Relaxed surfaces of In8BGe6PO28 (P1)

Miller indices refer to the conventional cell with roughly a = 6.6 Å, b = 10.0 Å, c = 9.6 Å, alpha = 61.2°, beta = 102.3°, gamma = 95.9°. A slab's termination, or an adsorbate's site, needn't be the most stable one. Unless it was free, the lattice is the bulk crystal's, which may come from another functional.

A (-212) slab (4 B, 24 Ge, 32 In, 112 O and 4 P atoms), relaxed in r2SCAN with the first 71 atoms held:
176
Lattice="10.4365 0 0 -0.1197 17.4632 0 0 0 26.3584" pbc="T T F"
O 7.914 4.428 11.315
O 3.008 8.696 11.317
O 2.72 17.419 11.336
Ge 8.875 0.001 11.533
In 1.655 7.074 11.524
B 4.484 8.765 11.479
Ge 9.589 12.99 11.477
Ge 4.455 17.325 11.486
Ge 9.659 4.392 11.573
In 1.611 10.311 11.572
O 7.865 12.908 11.576
O 0.043 17.409 11.613
In 1.469 1.603 11.655
In 6.716 2.647 11.675
P 3.663 4.292 11.697
In 6.578 6.196 11.705
In 6.621 14.653 11.675
Ge 8.934 8.634 11.85
O 0.249 8.687 11.836
In 6.45 11.193 11.802
O 5.277 13.021 11.802
In 1.315 15.778 11.753
Ge 3.544 13.129 11.911
O 5.189 4.309 11.955
O 3.012 3.016 12.238
O 3.027 5.549 12.326
O 8.099 16.007 12.27
O 8.234 1.387 12.393
O 8.179 10.123 12.408
O 8.245 7.173 12.532
O 2.854 11.662 12.535
O 2.824 14.587 12.551
O 4.805 9.068 12.87
O 10.13 13.127 13.18
O 4.718 17.077 13.178
O 9.681 4.34 13.29
O 1.502 7.156 13.745
O 1.385 1.266 13.766
O 6.702 2.844 13.86
O 6.531 5.75 13.868
O 1.482 10.044 13.898
O 6.553 11.626 13.946
O 6.699 14.479 13.896
O 1.284 16.231 13.973
O 9.462 8.674 14.342
O 4.099 13.147 14.32
O 9.63 17.414 14.323
B 0.789 0.02 14.485
Ge 5.894 4.246 14.482
Ge 0.76 8.58 14.491
Ge 5.06 8.72 14.538
In 8.277 15.793 14.53
In 8.353 1.566 14.577
O 4.17 4.163 14.581
O 6.785 8.664 14.618
Ge 5.844 13.11 14.578
In 2.926 5.909 14.68
In 8.091 10.322 14.66
In 2.901 11.366 14.68
P 10.285 13.01 14.702
In 2.764 14.915 14.71
In 2.755 2.449 14.807
O 1.582 4.276 14.807
In 8.056 7.034 14.758
O 6.871 17.406 14.841
Ge 10.285 4.384 14.916
Ge 5.119 17.352 14.855
O 1.374 13.028 14.96
O 9.634 11.735 15.243
O 4.404 7.263 15.276
O 9.649 14.268 15.331
O 6.563 5.146 7.261
O 6.943 12.899 7.286
O 9.291 7.241 7.833
O 3.926 2.813 7.906
O 3.71 5.838 7.868
O 9.24 10.087 7.858
O 6.352 17.373 7.911
O 9.697 0.96 7.958
O 6.722 8.682 8.016
O 3.832 14.482 7.992
O 3.858 11.548 8.112
In 5.524 6.809 8.178
O 1.276 13.026 8.176
O 1.383 4.257 8.265
O 4.095 8.609 8.316
O 9.12 16.104 8.3
Ge 3.2 4.285 8.377
Ge 8.471 8.642 8.439
In 5.454 1.553 8.533
In 5.392 15.703 8.491
O 9.103 4.329 8.649
Ge 3.115 13.034 8.577
O 3.836 17.391 8.631
Ge 7.314 4.549 8.701
In 0.104 5.932 8.697
In 5.42 10.315 8.662
In 0.057 11.362 8.725
P 7.342 12.949 8.7
In -0.03 14.657 8.741
B 9.004 17.408 8.667
In 10.416 2.652 8.758
O 8.942 12.993 8.926
Ge 2.68 8.659 9.258
Ge 2.3 17.43 9.304
O 6.712 3.023 9.4
O 1.704 7.235 9.411
O 1.692 10.081 9.42
O 6.783 14.23 9.439
O 1.677 1.508 9.515
O 6.853 11.659 9.493
O 1.492 15.935 9.516
O 6.796 5.978 9.655
O 8.445 0.29 9.883
O 3.375 4.382 10.208
O 8.395 8.6 10.196
O 2.815 13.114 10.323
O 5.021 9.991 10.763
O 5.146 15.901 10.754
O 5.269 1.333 10.882
O 10.414 2.947 10.93
O 0.088 5.758 10.894
O 0.005 11.581 10.88
O 10.306 14.459 10.896
O 5.043 7.518 11.05
O 4.389 10.066 15.435
O 4.475 1.356 15.452
O 9.619 2.931 15.601
O 9.68 5.869 15.631
O 4.39 15.948 15.588
O 1.307 0.338 15.845
O 6.552 4.227 16.161
O 1.004 8.283 16.222
O 5.971 12.853 16.299
O 7.829 15.687 16.583
O 7.774 10.141 16.7
O 7.884 7.521 16.794
O 2.805 11.606 16.827
O 2.962 5.762 16.936
O 2.723 14.409 16.857
O 8.154 1.16 16.968
O 2.818 2.861 16.979
Ge 1.788 12.974 17.124
Ge 2.027 4.359 17.29
In 4.727 7.121 17.437
B 7.539 8.853 17.468
In 4.682 10.388 17.512
In 4.428 1.505 17.587
In 9.66 7.062 17.639
Ge 1.112 17.456 17.577
In 9.478 2.605 17.718
P 6.479 4.213 17.721
O 6.042 8.738 17.699
In 4.244 15.716 17.711
Ge 7.461 17.085 17.653
O 5.676 17.356 17.746
O 0.415 4.405 17.795
O 0.238 12.97 17.828
Ge 1.547 8.798 17.879
In 9.252 14.789 17.932
O 0.579 15.858 17.925
O 3.324 8.741 17.966
In 9.251 10.989 17.966
Ge 6.321 13.055 18.023
O 2.924 17.413 18.018
O 5.596 3.061 18.222
O 7.927 4.055 18.214
O 5.86 5.547 18.183
O 0.778 10.305 18.229
O 8.1 12.927 18.255
O 0.542 1.38 18.381
O 8.513 8.955 18.535
O 5.595 14.518 18.605
O 0.896 7.381 18.695
O 5.547 11.681 18.755
O 8.275 16.401 19.014

A (-212) slab (4 B, 24 Ge, 32 In, 112 O and 4 P atoms), relaxed in r2SCAN with the first 73 atoms held:
176
Lattice="10.4365 0 0 -0.1197 17.4632 0 0 0 26.4699" pbc="T T F"
O 7.914 4.428 11.315
O 3.008 8.696 11.317
O 2.72 17.419 11.336
Ge 8.875 0.001 11.533
In 1.655 7.074 11.524
B 4.484 8.765 11.479
Ge 9.589 12.99 11.477
Ge 4.455 17.325 11.486
Ge 9.659 4.392 11.573
In 1.611 10.311 11.572
O 7.865 12.908 11.576
O 0.043 17.409 11.613
In 1.469 1.603 11.655
In 6.716 2.647 11.675
P 3.663 4.292 11.697
In 6.578 6.196 11.705
In 6.621 14.653 11.675
Ge 8.934 8.634 11.85
O 0.249 8.687 11.836
In 6.45 11.193 11.802
O 5.277 13.021 11.802
In 1.315 15.778 11.753
Ge 3.544 13.129 11.911
O 5.189 4.309 11.955
O 3.012 3.016 12.238
O 3.027 5.549 12.326
O 8.099 16.007 12.27
O 8.234 1.387 12.393
O 8.179 10.123 12.408
O 8.245 7.173 12.532
O 2.854 11.662 12.535
O 2.824 14.587 12.551
O 4.805 9.068 12.87
O 10.13 13.127 13.18
O 4.718 17.077 13.178
O 9.681 4.34 13.29
O 1.502 7.156 13.745
O 1.385 1.266 13.766
O 6.702 2.844 13.86
O 6.531 5.75 13.868
O 1.482 10.044 13.898
O 6.553 11.626 13.946
O 6.699 14.479 13.896
O 1.284 16.231 13.973
O 9.462 8.674 14.342
O 4.099 13.147 14.32
O 9.63 17.414 14.323
B 0.789 0.02 14.485
Ge 5.894 4.246 14.482
Ge 0.76 8.58 14.491
Ge 5.06 8.72 14.538
In 8.277 15.793 14.53
In 8.353 1.566 14.577
O 4.17 4.163 14.581
O 6.785 8.664 14.618
Ge 5.844 13.11 14.578
In 2.926 5.909 14.68
In 8.091 10.322 14.66
In 2.901 11.366 14.68
P 10.285 13.01 14.702
In 2.764 14.915 14.71
In 2.755 2.449 14.807
O 1.582 4.276 14.807
In 8.056 7.034 14.758
O 6.871 17.406 14.841
Ge 10.285 4.384 14.916
Ge 5.119 17.352 14.855
O 1.374 13.028 14.96
O 9.634 11.735 15.243
O 4.404 7.263 15.276
O 9.649 14.268 15.331
O 4.484 1.379 15.413
O 4.42 10.106 15.398
O 6.628 12.334 7.416
O 9.225 7.189 7.805
O 9.243 10.031 7.849
O 9.725 1.024 7.944
O 4.057 2.867 7.869
O 4.078 5.78 7.873
O 3.784 14.474 7.918
O 6.332 17.329 7.887
O 6.676 8.712 8.098
O 3.709 11.547 8.122
O 1.493 4.335 8.201
O 1.204 13.062 8.157
O 9.132 16.168 8.216
O 4 8.769 8.275
Ge 3.32 4.321 8.39
Ge 8.447 8.62 8.451
In 5.326 15.68 8.489
O 3.781 17.368 8.548
In 5.415 1.463 8.55
O 9.171 4.33 8.584
In 5.429 10.517 8.558
Ge 3.032 13.071 8.572
B 9.03 17.456 8.649
In 0.147 2.659 8.717
In 0.177 6.008 8.665
In -0.011 11.394 8.704
P 7.265 12.775 8.704
O 8.843 12.967 8.668
In -0.091 14.684 8.725
In 5.313 7.175 8.756
Ge 7.626 4.399 9.349
Ge 2.63 8.758 9.283
O 6.699 14.107 9.286
Ge 2.302 17.414 9.344
O 1.805 7.22 9.381
O 1.581 10.097 9.426
O 1.768 1.547 9.517
O 6.761 2.933 9.454
O 6.797 5.894 9.507
O 1.458 15.944 9.502
O 6.953 11.547 9.656
O 8.479 0.306 9.862
O 3.395 4.406 10.194
O 8.399 8.422 10.19
O 2.8 13.16 10.313
O 5.032 9.927 10.71
O 5.163 15.918 10.7
O 5.254 1.332 10.822
O 0.035 5.763 10.823
O -0.029 11.589 10.826
O 10.267 14.455 10.836
O 10.367 2.96 10.857
O 5.052 7.471 10.927
O 9.592 2.938 15.546
O 9.644 5.859 15.549
O 4.424 15.91 15.538
O 1.268 0.283 15.833
O 6.711 4.448 16.053
O 1.324 8.259 16.089
O 6.099 12.914 16.26
O 7.83 15.732 16.577
O 7.788 10.052 16.661
O 2.599 2.717 16.785
O 2.756 11.603 16.825
O 2.751 14.411 16.832
O 8.258 1.18 16.92
O 8.055 7.521 16.898
O 2.998 5.63 16.957
Ge 1.781 13.006 17.175
In 4.533 7.017 17.503
O 5.911 8.621 17.513
B 7.473 8.802 17.51
P 6.642 4.327 17.628
In 4.522 10.25 17.573
Ge 7.428 17.158 17.635
Ge 1.138 17.412 17.579
O 5.772 0.03 17.696
In 9.653 2.583 17.672
In 9.541 6.218 17.704
In 4.275 15.83 17.699
Ge 2.319 4.162 17.795
O 0.51 4.364 17.769
Ge 1.322 8.663 17.834
In 4.24 1.822 17.852
O 0.234 13.003 17.869
O 0.571 15.818 17.901
O 6.054 2.986 17.997
O 8.175 4.379 18.035
Ge 6.257 13.043 18.015
In 9.207 14.811 17.977
O 2.926 17.433 18.008
O 3.135 8.669 18.07
O 0.563 10.19 18.125
In 9.041 10.916 18.127
O 5.914 5.55 18.159
O 8.034 12.923 18.309
O 0.553 1.283 18.44
O 0.607 7.264 18.579
O 5.529 14.512 18.572
O 5.447 11.65 18.661
O 8.052 9.136 18.759
O 3.343 3.511 19.034
O 8.219 16.444 19.002
